Relaxed structures from a DFT study of the aqueous cleavage of the Ge-O bond of GeH3-OH by H3PO4; 3 further explicit waters

They can include metastable forms and fragments. Learned potentials proposed many of the starting structures.

The reactants' complex (1 Ge, 13 H, 8 O and 1 P atoms, singlet), relaxed in B3LYP-D4 in a continuum of water:
23
pbc="F F F"
Ge 0.998 -1.739 -1.943
O 2.075 -0.792 -0.766
O -1.015 -0.335 0.827
P -0.16 0.84 1.428
O 0.886 1.261 0.326
O 0.604 0.181 2.626
O -0.938 2.028 1.864
O 2.233 -1.666 1.83
O -2.627 2.893 -0.15
O -2.421 0.391 -1.215
H 0.104 -0.699 -2.631
H 0.223 -2.686 -1.026
H 1.953 -2.45 -2.909
H 2.927 -0.544 -1.16
H -1.56 -0.09 -0.002
H 1.374 0.493 -0.118
H 1.237 -0.58 2.367
H 1.859 -2.558 1.905
H 2.243 -1.467 0.861
H -2.066 2.666 0.63
H -3.503 3.093 0.215
H -2.567 1.338 -0.952
H -1.86 0.424 -2.007

The products' complex (1 Ge, 13 H, 8 O and 1 P atoms, singlet), relaxed in B3LYP-D4 in a continuum of water:
23
pbc="F F F"
Ge 1.731 -0.075 -1.56
O 1.16 1.951 1.966
O -1.6 -1.87 0.033
P -0.391 -0.992 0.495
O 0.8 -1.268 -0.481
O -0.696 0.474 0.581
O -0.031 -1.657 1.864
O -2.001 1.555 -1.577
O -2.769 -0.997 -2.087
O 1.801 -0.403 3.163
H 2.729 -1.009 -2.245
H 0.691 0.534 -2.503
H 2.369 0.936 -0.606
H 1.833 2.247 1.334
H -2.084 -1.55 -0.813
H 1.697 0.505 2.771
H 0.475 1.504 1.413
H -1.484 1.254 -0.791
H -1.333 1.847 -2.216
H -3.735 -1.074 -2.039
H -2.573 -0.025 -2.007
H 0.721 -1.196 2.388
H 2.693 -0.693 2.916

An intermediate (1 Ge, 13 H, 8 O and 1 P atoms, singlet), relaxed in B3LYP-D4 in a continuum of water:
23
pbc="F F F"
Ge -2.113 -0.324 -1.269
O -4.084 -1.13 -2.015
O 0.841 0.184 -2.814
P 1.151 0.259 -1.36
O 2.023 1.356 -0.825
O -0.307 0.405 -0.596
O 1.673 -1.167 -0.887
O -0.272 1.113 1.837
O 2.602 -1.306 1.586
O 2.413 1.413 1.811
H -1.557 -1.698 -1.615
H -2.744 -0.089 0.097
H -2.261 0.73 -2.355
H -4.815 -0.489 -1.963
H 2.012 -1.218 0.061
H 2.374 1.498 0.818
H -0.288 0.681 0.41
H -0.521 0.377 2.418
H -4.395 -1.911 -1.526
H 0.688 1.283 2.017
H 1.965 -1.725 2.185
H 2.997 2.112 2.139
H 2.616 -0.354 1.845

An intermediate (1 Ge, 13 H, 8 O and 1 P atoms, singlet), relaxed in B3LYP-D4 in a continuum of water:
23
pbc="F F F"
Ge -2.067 -0.925 -2.13
O -4.105 -2.326 -2.579
O -0.503 0.144 -1.807
P 0.317 0.421 -0.536
O 1.627 1.09 -0.797
O -0.628 1.292 0.385
O 0.486 -0.987 0.167
O 0.557 2.321 2.482
O 2.189 -1.007 2.153
O 2.987 1.526 1.504
H -1.434 -2.313 -2.141
H -2.915 -0.547 -0.92
H -2.427 -0.302 -3.474
H -4.891 -1.773 -2.722
H 1.147 -1.018 0.935
H 2.629 1.451 0.582
H -0.189 1.68 1.212
H 0.356 1.83 3.293
H -4.008 -2.826 -3.405
H 1.503 2.12 2.282
H 2.875 -1.684 2.047
H 3.844 1.975 1.443
H 2.648 -0.142 2.024

A reactant or product on its own (1 Ge, 5 H, 4 O and 1 P atoms, singlet), relaxed in B3LYP-D4 in a continuum of water:
11
pbc="F F F"
O -1.094 0.707 -1.748
P -0.556 0.87 -0.384
O -0.253 2.408 -0.125
O -1.547 0.388 0.767
O 0.754 0.126 -0.036
Ge 1.194 -1.688 0.02
H 0.102 2.624 0.755
H -2.471 0.671 0.651
H 0.412 -2.326 -1.129
H 2.707 -1.639 -0.183
H 0.752 -2.14 1.413
